Relaxed structures from a DFT study of N at the coincidence interface of Rh(111) with β-Si3N4(0001)

They can include metastable forms and reference structures, such as a clean host or a free molecule. Learned potentials proposed many of the starting structures, and made any amorphous part.

A periodic cell (N97Rh125Si72), relaxed in r2SCAN with the first 67 atoms held:
294
Lattice="13.4368 0 0 -6.7184 11.6366 0 0 0 22.7301" pbc="T T T"
Rh 10.272 2.327 1.402
Rh 6.217 4.758 1.366
Rh -0.51 6.887 1.366
Rh 3.595 9.337 1.402
Rh -5.709 11.634 1.366
Rh -0.433 11.614 1.402
Rh -0.466 2.345 1.535
Rh 4.921 2.306 1.535
Rh 8.904 4.659 1.485
Rh 2.261 6.991 1.535
Rh -1.768 9.264 1.485
Rh 6.298 9.356 1.485
Rh 11.728 0.051 1.618
Rh 7.529 2.377 1.618
Rh 0.896 9.215 1.618
Rh 3.647 0.031 1.661
Rh 8.957 0.002 1.681
Rh 2.267 2.318 1.717
Rh -1.8 4.586 1.661
Rh 0.871 4.637 1.717
Rh 3.578 4.687 1.717
Rh -3.114 6.835 1.651
Rh 4.869 7.025 1.661
Rh 7.474 7.039 1.651
Rh -4.362 9.404 1.651
N 11.208 1.064 20.898
N 2.041 1.397 20.892
N 6.912 1.42 20.898
N 4.489 4.951 20.892
N 0.186 5.294 20.892
N 8.804 5.269 20.897
N -2.246 8.872 20.897
N 6.876 9.138 20.897
N 2.033 9.158 20.898
Si 5.164 1.6 20.961
Si -1.199 2.488 20.961
Si 9.484 3.67 20.998
Si -1.53 5.523 21.014
Si 5.545 6.323 21.014
Si 2.751 7.554 20.961
Si 5.152 9.348 20.998
Si -1.201 10.26 20.998
Si -4.018 11.432 21.014
N -2.229 3.908 21.07
N 4.496 7.736 21.07
N -2.269 11.634 21.07
N 2.239 3.881 22.198
N 8.957 0.002 22.286
Si 10.708 0.246 22.33
Si 7.87 1.396 22.33
Si 1.521 2.25 22.301
N -0.155 2.424 22.279
N 4.697 2.535 22.279
Si 4.01 4.075 22.301
Si 1.185 5.318 22.301
N 2.175 6.682 22.279
N -4.48 7.76 22.282
Si 1.574 10 22.33
N 9.006 2.753 22.417
Si 8.342 6.039 22.371
N 6.59 6.101 22.415
N -1.86 6.539 22.415
Si -2.683 8.087 22.371
Si 7.775 9.152 22.371
N 4.597 10.22 22.417
N -0.169 10.305 22.417
N -4.733 10.638 22.415
Rh 6.285 1.537 3.691
Rh 11.62 1.556 3.684
Rh 8.926 6.189 3.748
Rh -3.1 8.524 3.749
Rh 2.251 8.562 3.684
Rh 7.612 8.574 3.748
Rh 0.881 1.534 3.761
Rh 3.636 1.553 3.827
Rh 8.954 1.569 3.797
Rh -0.473 3.839 3.825
Rh 4.95 3.881 3.763
Rh 7.605 3.891 3.806
Rh 10.295 3.863 3.803
Rh -1.784 6.198 3.792
Rh 0.878 6.23 3.753
Rh 3.558 6.249 3.819
Rh 6.254 6.202 3.79
Rh -0.453 8.53 3.805
Rh 4.914 8.553 3.786
Rh -4.469 10.88 3.791
Rh -1.769 10.867 3.8
Rh 0.882 10.864 3.799
Rh 3.594 10.866 3.799
Rh 6.286 10.866 3.801
Rh 2.237 3.874 3.87
Rh 2.219 0.796 5.946
Rh -0.432 5.439 5.946
Rh 4.924 5.411 5.947
Rh -4.476 7.765 5.88
Rh 2.23 10.08 5.926
Rh 4.948 0.8 5.975
Rh 7.622 0.791 5.967
Rh 10.312 0.772 5.953
Rh 12.971 0.788 5.969
Rh 0.868 3.108 6.012
Rh 3.586 3.09 6.01
Rh 6.274 3.096 5.986
Rh 8.963 3.117 5.993
Rh 11.637 3.083 5.993
Rh -3.142 5.439 5.962
Rh 2.25 5.443 5.996
Rh 7.604 5.433 5.963
Rh -1.778 7.758 5.967
Rh 0.913 7.757 5.959
Rh 3.564 7.771 5.969
Rh 6.278 7.767 5.952
Rh -5.816 10.101 5.962
Rh -3.131 10.085 5.962
Rh -0.453 10.089 6.001
Rh 4.935 10.08 5.977
Rh 0.869 0.02 8.127
Rh 3.549 0.038 8.089
Rh 6.232 0.063 8.143
Rh 6.277 4.641 8.143
Rh -1.753 4.683 8.098
Rh 4.919 6.949 8.087
Rh -3.174 7.015 8.129
Rh -0.423 7.013 8.134
Rh 7.655 7.016 8.119
Rh -4.48 9.273 8.133
Rh 3.598 9.269 8.097
Rh 8.93 0.009 8.171
Rh 2.22 2.332 8.166
Rh 10.319 2.306 8.155
Rh 7.64 2.389 8.197
Rh 0.892 4.671 8.157
Rh 3.587 4.655 8.155
Rh 8.992 4.685 8.176
Rh 2.233 6.947 8.242
Rh -1.83 9.348 8.186
Rh 0.829 9.327 8.187
Rh 6.27 9.28 8.169
Rh 4.951 11.603 8.164
Rh -0.438 2.33 8.274
Rh 4.907 2.36 8.272
N 1.671 10.378 9.666
Rh 6.33 6.233 10.176
Rh -1.816 6.288 10.187
Rh -4.533 10.819 10.178
Rh 2.229 3.892 10.29
Rh 10.482 3.873 10.285
Rh 4.837 8.41 10.287
Rh -1.891 11.042 10.283
Rh 11.609 1.399 10.366
Rh 8.987 1.668 10.365
Rh 6.339 1.764 10.378
Rh 9.001 6.237 10.442
Rh 2.101 8.524 10.351
Rh 3.546 10.828 10.354
Rh 6.243 10.795 10.394
Rh 0.919 1.475 10.516
Rh 3.535 1.733 10.524
Rh -0.303 3.829 10.51
Rh 4.961 3.984 10.502
Rh 7.674 4.004 10.512
Rh 3.455 6.12 10.502
Rh 0.809 6.211 10.512
Rh 7.591 8.524 10.482
Rh -3.158 8.589 10.469
Rh -0.557 8.586 10.5
Rh 0.709 11.203 11.052
N 2.079 1.359 12.281
Si 9.313 3.658 12.317
N 4.498 5.003 12.276
N 8.617 5.248 12.258
N 0.15 5.263 12.277
Si -1.574 5.547 12.31
Si 5.598 6.36 12.311
N -2.108 8.722 12.276
N 6.973 9.241 12.308
Si 5.272 9.496 12.321
Si -4.042 11.353 12.318
N 6.779 1.169 12.397
N 11.228 1.215 12.402
Si 5.069 1.511 12.367
Si -1.186 2.574 12.363
N 11.075 3.943 12.379
Si 2.825 7.52 12.382
N 4.595 7.836 12.376
N 2.151 9.076 12.424
Si -1.095 10.134 12.375
N -2.267 11.474 12.391
N 2.252 3.869 13.585
N -4.457 7.742 13.646
Si 10.71 0.236 13.685
Si 7.886 1.365 13.713
Si 1.56 2.273 13.677
Si 3.981 4.082 13.668
Si 1.202 5.261 13.676
Si 8.238 6.155 13.693
Si -2.715 7.924 13.7
Si 7.949 9.156 13.72
Si 1.575 9.993 13.719
N 2.247 11.624 13.656
N -0.171 2.507 13.77
N 4.681 2.469 13.756
N 8.855 2.823 13.756
N -2.024 6.342 13.779
N 6.521 6.346 13.776
N 2.262 6.651 13.775
N -0.172 10.125 13.832
N 4.747 10.292 13.758
N -4.487 10.566 13.791
N 2.013 1.414 15.15
N 4.495 4.9 15.145
N 0.227 5.301 15.15
N 11.201 1.04 15.175
N 6.936 1.41 15.187
Si 5.196 1.604 15.191
Si -1.198 2.451 15.185
Si 9.431 3.681 15.177
N 11.188 3.863 15.15
N 8.725 5.291 15.152
Si -1.526 5.471 15.191
Si 5.514 6.337 15.189
Si 2.731 7.56 15.195
N 4.479 7.76 15.153
N -2.239 8.779 15.168
N 2.034 9.164 15.199
N 6.948 9.172 15.169
Si 5.2 9.374 15.176
Si -1.198 10.194 15.217
Si -3.981 11.445 15.198
N -2.23 11.63 15.168
Si 10.708 0.187 16.603
Si 7.922 1.411 16.614
Si 1.533 2.265 16.594
N -0.218 2.441 16.621
N 4.714 2.463 16.621
N 8.941 2.847 16.627
N 2.242 3.874 16.578
Si 3.991 4.067 16.592
Si 1.201 5.292 16.596
Si 8.248 6.142 16.601
N -2.004 6.334 16.631
N 6.496 6.315 16.63
N 2.231 6.718 16.629
N 8.956 7.75 16.605
Si -2.735 7.938 16.609
Si 7.92 9.17 16.612
Si 1.534 10.022 16.618
N 4.722 10.222 16.625
N -4.492 10.604 16.638
N 2.241 11.632 16.604
N -0.22 10.191 16.654
N 11.214 1.024 18.047
N 2.001 1.407 18.041
N 4.499 4.905 18.038
N 0.22 5.318 18.041
N 8.723 5.287 18.047
N 6.941 1.438 18.053
Si 5.187 1.606 18.066
Si -1.2 2.458 18.062
Si 9.452 3.686 18.075
N -2.239 3.878 18.086
Si -1.532 5.49 18.086
Si 5.525 6.335 18.084
Si 2.734 7.563 18.067
N 4.483 7.754 18.086
N -2.228 8.784 18.052
N 2.005 9.167 18.059
N 6.938 9.191 18.053
Si 5.188 9.364 18.075
Si -1.204 10.215 18.09
Si -3.992 11.44 18.089
N -2.243 11.632 18.094
N 8.958 0.001 19.512
Si 10.707 0.182 19.482
Si 7.926 1.424 19.485
Si 1.524 2.268 19.476
N -0.225 2.451 19.494
N 4.707 2.459 19.494
N 8.963 2.843 19.525
N 2.239 3.879 19.488
Si 3.992 4.066 19.476
Si 1.201 5.303 19.477
Si 8.257 6.143 19.491
N 6.508 6.316 19.532
N -2.008 6.356 19.532
N 2.236 6.724 19.497
N 8.957 7.756 19.515
Si -2.734 7.957 19.495
Si 7.91 9.169 19.495
Si 1.524 10.031 19.486
N -0.224 10.218 19.532
N 4.699 10.211 19.523
N -4.503 10.598 19.535

A periodic cell (N97Rh124Si72), relaxed in r2SCAN with the first 67 atoms held:
293
Lattice="13.4368 0 0 -6.7184 11.6366 0 0 0 22.7301" pbc="T T T"
Rh 10.272 2.327 1.402
Rh 6.217 4.758 1.366
Rh -0.51 6.887 1.366
Rh 3.595 9.337 1.402
Rh -5.709 11.634 1.366
Rh -0.433 11.614 1.402
Rh -0.466 2.345 1.535
Rh 4.921 2.306 1.535
Rh 8.904 4.659 1.485
Rh 2.261 6.991 1.535
Rh -1.768 9.264 1.485
Rh 6.298 9.356 1.485
Rh 11.728 0.051 1.618
Rh 7.529 2.377 1.618
Rh 0.896 9.215 1.618
Rh 3.647 0.031 1.661
Rh 8.957 0.002 1.681
Rh 2.267 2.318 1.717
Rh -1.8 4.586 1.661
Rh 0.871 4.637 1.717
Rh 3.578 4.687 1.717
Rh -3.114 6.835 1.651
Rh 4.869 7.025 1.661
Rh 7.474 7.039 1.651
Rh -4.362 9.404 1.651
N 11.208 1.064 20.898
N 2.041 1.397 20.892
N 6.912 1.42 20.898
N 4.489 4.951 20.892
N 0.186 5.294 20.892
N 8.804 5.269 20.897
N -2.246 8.872 20.897
N 6.876 9.138 20.897
N 2.033 9.158 20.898
Si 5.164 1.6 20.961
Si -1.199 2.488 20.961
Si 9.484 3.67 20.998
Si -1.53 5.523 21.014
Si 5.545 6.323 21.014
Si 2.751 7.554 20.961
Si 5.152 9.348 20.998
Si -1.201 10.26 20.998
Si -4.018 11.432 21.014
N -2.229 3.908 21.07
N 4.496 7.736 21.07
N -2.269 11.634 21.07
N 2.239 3.881 22.198
N 8.957 0.002 22.286
Si 10.708 0.246 22.33
Si 7.87 1.396 22.33
Si 1.521 2.25 22.301
N -0.155 2.424 22.279
N 4.697 2.535 22.279
Si 4.01 4.075 22.301
Si 1.185 5.318 22.301
N 2.175 6.682 22.279
N -4.48 7.76 22.282
Si 1.574 10 22.33
N 9.006 2.753 22.417
Si 8.342 6.039 22.371
N 6.59 6.101 22.415
N -1.86 6.539 22.415
Si -2.683 8.087 22.371
Si 7.775 9.152 22.371
N 4.597 10.22 22.417
N -0.169 10.305 22.417
N -4.733 10.638 22.415
Rh 6.305 1.514 3.689
Rh 11.646 1.535 3.684
Rh -3.086 8.495 3.74
Rh 2.274 8.541 3.68
Rh 0.917 1.513 3.78
Rh 3.65 1.535 3.825
Rh 8.973 1.543 3.801
Rh -0.448 3.815 3.812
Rh 10.322 3.837 3.797
Rh 4.973 3.864 3.759
Rh 7.627 3.868 3.812
Rh -1.761 6.175 3.795
Rh 0.912 6.204 3.762
Rh 3.585 6.229 3.831
Rh 6.274 6.187 3.797
Rh 8.942 6.162 3.751
Rh -0.431 8.495 3.79
Rh 4.936 8.532 3.801
Rh 7.632 8.552 3.755
Rh -1.751 10.847 3.796
Rh 0.909 10.836 3.791
Rh 3.621 10.836 3.789
Rh -4.452 10.86 3.793
Rh 6.313 10.851 3.805
Rh 2.268 3.856 3.879
Rh 10.372 0.75 5.917
Rh -0.389 5.39 5.937
Rh -4.448 7.723 5.887
Rh 0.94 7.729 5.946
Rh 2.274 10.059 5.94
Rh -0.408 0.749 5.992
Rh 2.279 0.748 5.971
Rh 4.995 0.742 5.979
Rh 7.668 0.762 5.955
Rh -1.74 3.046 5.98
Rh 3.63 3.046 6.027
Rh 0.933 3.067 6.025
Rh 6.315 3.057 5.983
Rh 9.011 3.087 5.99
Rh -3.104 5.396 5.957
Rh 2.289 5.41 6.013
Rh 4.953 5.375 5.956
Rh 7.639 5.397 5.969
Rh -1.751 7.71 5.958
Rh 3.605 7.743 5.99
Rh 6.309 7.734 5.969
Rh -3.094 10.038 5.952
Rh -5.776 10.063 5.976
Rh -0.424 10.056 5.968
Rh 4.978 10.053 5.989
Rh 10.412 2.286 8.144
Rh -1.702 4.623 8.09
Rh 6.314 4.582 8.137
Rh -0.365 6.937 8.101
Rh 4.964 6.891 8.102
Rh -3.143 6.965 8.136
Rh -4.426 9.221 8.132
Rh -1.766 9.275 8.143
Rh 0.923 9.277 8.093
Rh 3.611 9.255 8.146
Rh -3.052 11.565 8.125
Rh 2.341 11.616 8.083
Rh 2.34 2.238 8.238
Rh 5.024 2.284 8.228
Rh 7.728 2.325 8.192
Rh 0.967 4.608 8.178
Rh 3.641 4.593 8.18
Rh 9.04 4.636 8.171
Rh 7.679 6.959 8.15
Rh 6.319 9.238 8.182
Rh -5.786 11.601 8.153
Rh -0.379 11.622 8.153
Rh 5.017 11.559 8.199
Rh -0.36 2.292 8.272
Rh 2.279 6.918 8.263
Rh 6.344 6.124 10.206
Rh -1.779 6.241 10.161
Rh -4.44 10.744 10.186
Rh 1.093 10.946 10.25
Rh 9.131 1.515 10.315
Rh 6.516 1.574 10.344
Rh 2.335 3.748 10.326
Rh 10.525 3.825 10.299
Rh 4.857 8.345 10.282
Rh -0.461 8.449 10.281
Rh 2.207 8.544 10.323
Rh 3.741 1.344 10.359
Rh 11.752 1.383 10.383
Rh 7.751 3.858 10.433
Rh 3.689 10.756 10.355
Rh 1.045 1.446 10.486
Rh 3.511 6.014 10.544
Rh 0.849 6.157 10.488
Rh 9.008 6.165 10.456
Rh 7.613 8.438 10.473
Rh -3.138 8.502 10.468
Rh 6.39 10.735 10.515
Rh -0.241 3.769 10.552
Rh 5.005 3.807 10.641
N -0.404 10.177 10.985
N 6.912 9.361 12.249
N 4.327 0.186 12.26
Si 5.069 1.823 12.338
Si 9.273 3.75 12.337
N 4.446 5.02 12.297
N 0.101 5.282 12.27
N 8.633 5.342 12.312
Si -1.62 5.615 12.318
Si 5.566 6.37 12.321
N -2.384 8.977 12.338
Si 5.175 9.536 12.31
Si -4.136 11.494 12.329
N 11.157 1.261 12.382
N 1.783 1.362 12.37
N 6.726 1.466 12.381
Si -1.268 2.635 12.401
N 11.032 4.006 12.39
Si 2.79 7.524 12.362
N 4.564 7.853 12.377
N 2.081 9.073 12.371
Si -1.376 10.361 12.377
N 8.888 0.034 13.595
N 2.169 3.912 13.611
Si 1.467 10.048 13.636
Si 10.632 0.284 13.677
Si 7.826 1.433 13.675
Si 1.437 2.324 13.721
Si 3.885 4.158 13.719
Si 1.136 5.305 13.677
Si 8.188 6.224 13.724
N 8.883 7.818 13.672
Si -2.818 8.043 13.707
Si 7.885 9.25 13.695
N -0.296 10.282 13.743
N -0.276 2.594 13.812
N 4.589 2.576 13.808
N 8.835 2.874 13.757
N 6.466 6.379 13.793
N -2.071 6.454 13.763
N 2.219 6.679 13.761
N 4.676 10.338 13.753
N -4.523 10.633 13.784
N 0.169 5.366 15.149
N 1.924 9.208 15.135
N 4.429 0.055 15.157
N 11.132 1.09 15.174
N 1.941 1.462 15.17
N 6.885 1.467 15.168
Si 5.141 1.663 15.187
Si -1.279 2.516 15.215
Si 9.379 3.736 15.181
N 11.127 3.941 15.166
N 4.419 4.977 15.18
N 8.677 5.345 15.167
Si -1.584 5.551 15.183
Si 5.456 6.395 15.205
Si 2.666 7.615 15.172
N 4.419 7.82 15.151
N -2.287 8.843 15.187
N 6.893 9.241 15.153
Si 5.144 9.428 15.172
Si -1.252 10.264 15.197
Si -4.037 11.504 15.197
N 8.914 0.029 16.586
Si 10.658 0.225 16.603
Si 7.877 1.449 16.593
Si 1.481 2.306 16.612
N -0.271 2.483 16.634
N 4.675 2.505 16.635
N 8.9 2.883 16.624
N 2.194 3.916 16.59
Si 3.945 4.108 16.612
Si 1.156 5.338 16.589
Si 8.208 6.186 16.614
N -2.044 6.385 16.641
N 6.455 6.363 16.637
N 2.184 6.766 16.612
N 8.916 7.794 16.609
Si -2.772 7.989 16.618
Si 7.879 9.213 16.597
Si 1.483 10.059 16.587
N -0.265 10.238 16.633
N 4.674 10.26 16.63
N -4.532 10.643 16.632
N 1.971 1.432 18.043
N 6.915 1.461 18.048
N 0.19 5.348 18.042
N 8.695 5.313 18.046
N 1.973 9.195 18.03
N 6.909 9.22 18.048
N 4.448 0.023 18.091
N 11.18 1.049 18.053
Si 5.161 1.632 18.064
Si -1.235 2.484 18.076
Si 9.421 3.711 18.072
N 11.166 3.906 18.093
N 4.47 4.934 18.055
Si -1.562 5.518 18.084
Si 5.496 6.364 18.094
Si 2.703 7.592 18.054
N 4.453 7.781 18.086
N -2.253 8.815 18.063
Si 5.158 9.39 18.072
Si -1.229 10.244 18.084
Si -4.019 11.465 18.085
N 8.944 0.01 19.508
Si 10.691 0.192 19.484
Si 7.912 1.434 19.475
Si 1.511 2.28 19.484
N -0.239 2.464 19.496
N 4.694 2.47 19.504
N 8.947 2.855 19.522
N 2.224 3.891 19.494
Si 3.978 4.075 19.483
Si 1.187 5.319 19.47
Si 8.246 6.156 19.497
N 6.496 6.331 19.533
N -2.022 6.369 19.54
N 2.221 6.742 19.488
N 8.943 7.769 19.516
Si -2.747 7.969 19.497
Si 7.896 9.183 19.485
Si 1.512 10.04 19.479
N -0.236 10.231 19.524
N 4.685 10.222 19.53
N -4.517 10.611 19.531

A periodic cell (N97Rh125Si72), relaxed in r2SCAN with the first 67 atoms held:
294
Lattice="13.4368 0 0 -6.7184 11.6366 0 0 0 22.7301" pbc="T T T"
Rh 10.272 2.327 1.402
Rh 6.217 4.758 1.366
Rh -0.51 6.887 1.366
Rh 3.595 9.337 1.402
Rh -5.709 11.634 1.366
Rh -0.433 11.614 1.402
Rh -0.466 2.345 1.535
Rh 4.921 2.306 1.535
Rh 8.904 4.659 1.485
Rh 2.261 6.991 1.535
Rh -1.768 9.264 1.485
Rh 6.298 9.356 1.485
Rh 11.728 0.051 1.618
Rh 7.529 2.377 1.618
Rh 0.896 9.215 1.618
Rh 3.647 0.031 1.661
Rh 8.957 0.002 1.681
Rh 2.267 2.318 1.717
Rh -1.8 4.586 1.661
Rh 0.871 4.637 1.717
Rh 3.578 4.687 1.717
Rh -3.114 6.835 1.651
Rh 4.869 7.025 1.661
Rh 7.474 7.039 1.651
Rh -4.362 9.404 1.651
N 11.208 1.064 20.898
N 2.041 1.397 20.892
N 6.912 1.42 20.898
N 4.489 4.951 20.892
N 0.186 5.294 20.892
N 8.804 5.269 20.897
N -2.246 8.872 20.897
N 6.876 9.138 20.897
N 2.033 9.158 20.898
Si 5.164 1.6 20.961
Si -1.199 2.488 20.961
Si 9.484 3.67 20.998
Si -1.53 5.523 21.014
Si 5.545 6.323 21.014
Si 2.751 7.554 20.961
Si 5.152 9.348 20.998
Si -1.201 10.26 20.998
Si -4.018 11.432 21.014
N -2.229 3.908 21.07
N 4.496 7.736 21.07
N -2.269 11.634 21.07
N 2.239 3.881 22.198
N 8.957 0.002 22.286
Si 10.708 0.246 22.33
Si 7.87 1.396 22.33
Si 1.521 2.25 22.301
N -0.155 2.424 22.279
N 4.697 2.535 22.279
Si 4.01 4.075 22.301
Si 1.185 5.318 22.301
N 2.175 6.682 22.279
N -4.48 7.76 22.282
Si 1.574 10 22.33
N 9.006 2.753 22.417
Si 8.342 6.039 22.371
N 6.59 6.101 22.415
N -1.86 6.539 22.415
Si -2.683 8.087 22.371
Si 7.775 9.152 22.371
N 4.597 10.22 22.417
N -0.169 10.305 22.417
N -4.733 10.638 22.415
Rh 6.289 1.53 3.69
Rh 11.616 1.553 3.681
Rh 8.93 6.184 3.749
Rh -3.1 8.517 3.746
Rh 2.25 8.554 3.689
Rh 7.614 8.566 3.745
Rh 0.886 1.53 3.754
Rh 3.636 1.553 3.813
Rh 8.959 1.56 3.794
Rh -0.468 3.839 3.825
Rh 4.953 3.881 3.76
Rh 7.607 3.888 3.803
Rh 10.299 3.857 3.799
Rh -1.779 6.19 3.79
Rh 0.882 6.224 3.761
Rh 3.559 6.245 3.826
Rh 6.254 6.205 3.794
Rh -0.45 8.517 3.802
Rh 4.906 8.547 3.792
Rh 0.886 10.849 3.794
Rh -4.468 10.877 3.787
Rh -1.769 10.864 3.798
Rh 3.592 10.853 3.794
Rh 6.287 10.856 3.797
Rh 2.237 3.874 3.873
Rh 2.235 0.794 5.94
Rh 7.618 0.787 5.944
Rh 10.304 0.767 5.943
Rh 12.977 0.778 5.921
Rh 4.923 5.409 5.949
Rh 8.96 7.75 5.878
Rh 4.959 0.785 5.975
Rh 0.876 3.104 6.014
Rh 3.603 3.086 5.996
Rh 6.275 3.087 5.976
Rh 8.958 3.119 5.974
Rh 11.647 3.072 5.999
Rh -0.429 5.437 5.952
Rh 2.252 5.444 6.005
Rh 7.605 5.425 5.964
Rh 10.295 5.429 5.959
Rh -1.784 7.749 5.961
Rh 0.904 7.765 5.973
Rh 3.563 7.769 5.987
Rh 6.276 7.756 5.957
Rh -5.821 10.082 5.954
Rh -3.13 10.077 5.959
Rh -0.458 10.083 5.983
Rh 2.224 10.078 5.955
Rh 4.937 10.064 5.982
Rh 3.57 0.025 8.088
Rh 6.28 0.036 8.148
Rh 2.267 2.34 8.148
Rh 10.284 2.33 8.134
Rh 6.274 4.629 8.13
Rh -1.761 4.668 8.101
Rh 4.917 6.934 8.098
Rh -3.17 6.999 8.129
Rh -0.43 6.994 8.127
Rh 7.658 6.997 8.13
Rh -4.471 9.253 8.126
Rh -5.789 11.59 8.077
Rh 2.234 11.634 8.128
Rh 4.872 11.564 8.136
Rh -0.443 2.37 8.239
Rh 7.642 2.369 8.182
Rh 3.595 4.646 8.155
Rh 0.905 4.665 8.167
Rh 8.988 4.674 8.181
Rh 6.262 9.24 8.181
Rh -1.819 9.326 8.175
Rh 0.842 9.312 8.177
Rh 3.547 9.275 8.158
Rh 4.933 2.341 8.265
Rh 2.228 6.964 8.263
N 13.03 0.614 9.412
Rh 6.343 6.191 10.185
Rh -1.817 6.261 10.18
Rh -4.459 10.79 10.2
Rh 9.008 1.535 10.299
Rh 10.482 3.821 10.307
Rh 2.247 3.869 10.291
Rh 4.816 8.395 10.298
Rh 0.88 10.886 10.314
Rh -1.819 11.02 10.296
Rh 6.409 1.614 10.363
Rh -0.504 8.574 10.425
Rh 2.112 8.584 10.359
Rh 3.543 10.764 10.378
Rh 11.591 1.383 10.491
Rh 3.592 1.705 10.497
Rh 4.992 3.944 10.515
Rh 7.69 3.905 10.46
Rh 3.472 6.091 10.511
Rh 0.817 6.226 10.521
Rh 8.993 6.206 10.46
Rh -3.136 8.544 10.474
Rh 7.615 8.468 10.462
Rh 1 1.49 10.584
Rh -0.289 3.875 10.55
Rh 6.388 10.725 10.691
N 2.108 1.381 12.326
Si 9.303 3.713 12.333
N 4.489 4.994 12.277
N 0.135 5.281 12.287
N 8.63 5.296 12.29
Si -1.59 5.587 12.322
Si 5.593 6.346 12.313
N -2.203 8.733 12.307
N 6.929 9.286 12.29
Si -1.143 10.085 12.328
Si -4.01 11.379 12.329
N 6.772 1.385 12.392
Si 5.085 1.566 12.373
Si -1.197 2.623 12.41
N 11.069 3.982 12.395
Si 2.808 7.498 12.365
N 4.577 7.815 12.388
N 2.165 9.079 12.387
Si 5.195 9.477 12.364
N -2.23 11.505 12.386
N 11.194 1.279 12.475
N 8.943 0.008 13.633
N 2.236 3.889 13.601
Si 10.676 0.256 13.718
Si 7.87 1.399 13.681
Si 1.561 2.289 13.705
Si 3.962 4.095 13.681
Si 1.185 5.273 13.686
Si 8.22 6.179 13.716
N 8.933 7.772 13.669
Si -2.765 7.94 13.726
Si 7.92 9.197 13.712
Si 1.572 10.013 13.679
N -0.17 2.526 13.798
N 4.63 2.481 13.774
N 8.867 2.844 13.757
N -2.047 6.367 13.794
N 6.502 6.352 13.784
N 2.243 6.663 13.773
N -0.178 10.145 13.753
N 4.704 10.301 13.787
N -4.492 10.587 13.79
N 4.484 0.004 15.156
N 11.192 1.052 15.199
N 2.006 1.423 15.17
N 6.927 1.426 15.172
Si 5.186 1.619 15.189
Si -1.205 2.462 15.206
Si 9.426 3.695 15.179
N 11.184 3.878 15.161
N 4.48 4.916 15.153
N 0.214 5.318 15.157
N 8.717 5.306 15.163
Si -1.538 5.487 15.199
Si 5.499 6.35 15.197
Si 2.716 7.576 15.188
N 4.465 7.774 15.163
N -2.246 8.797 15.172
N 2.015 9.18 15.171
N 6.93 9.201 15.169
Si 5.181 9.387 15.197
Si -1.198 10.21 15.177
Si -3.985 11.457 15.202
N 8.951 0.005 16.6
Si 10.697 0.197 16.62
Si 7.912 1.422 16.601
Si 1.526 2.274 16.609
N -0.224 2.45 16.637
N 4.707 2.472 16.625
N 8.934 2.857 16.627
N 2.233 3.885 16.586
Si 3.983 4.075 16.597
Si 1.192 5.304 16.599
Si 8.242 6.155 16.609
N -2.012 6.348 16.64
N 6.488 6.329 16.635
N 2.22 6.732 16.624
N 8.951 7.763 16.608
Si -2.738 7.954 16.614
Si 7.912 9.182 16.61
Si 1.527 10.033 16.602
N -0.227 10.201 16.626
N 4.707 10.23 16.643
N -4.496 10.613 16.639
N 1.999 1.412 18.049
N 6.938 1.443 18.048
N 4.495 4.912 18.042
N 0.214 5.325 18.044
N 8.718 5.293 18.05
N 1.996 9.174 18.047
N 4.474 0.002 18.088
N 11.207 1.032 18.06
Si 5.184 1.612 18.064
Si -1.206 2.466 18.073
Si 9.445 3.691 18.075
N 11.192 3.886 18.09
Si -1.538 5.497 18.089
Si 5.519 6.342 18.088
Si 2.727 7.572 18.064
N 4.477 7.759 18.091
N -2.228 8.793 18.054
N 6.933 9.198 18.054
Si 5.182 9.368 18.084
Si -1.204 10.224 18.075
Si -3.994 11.445 18.09
N 8.954 0.002 19.512
Si 10.702 0.184 19.488
Si 7.923 1.426 19.481
Si 1.523 2.272 19.481
N -0.226 2.456 19.499
N 4.705 2.461 19.496
N 8.959 2.846 19.524
N 2.237 3.882 19.492
Si 3.99 4.068 19.478
Si 1.199 5.307 19.477
Si 8.256 6.147 19.494
N 6.507 6.32 19.533
N -2.01 6.36 19.535
N 2.233 6.73 19.495
N -4.481 7.76 19.515
Si -2.735 7.961 19.495
Si 7.909 9.172 19.494
Si 1.521 10.033 19.482
N -0.227 10.222 19.524
N 4.695 10.214 19.53
N -4.504 10.6 19.535
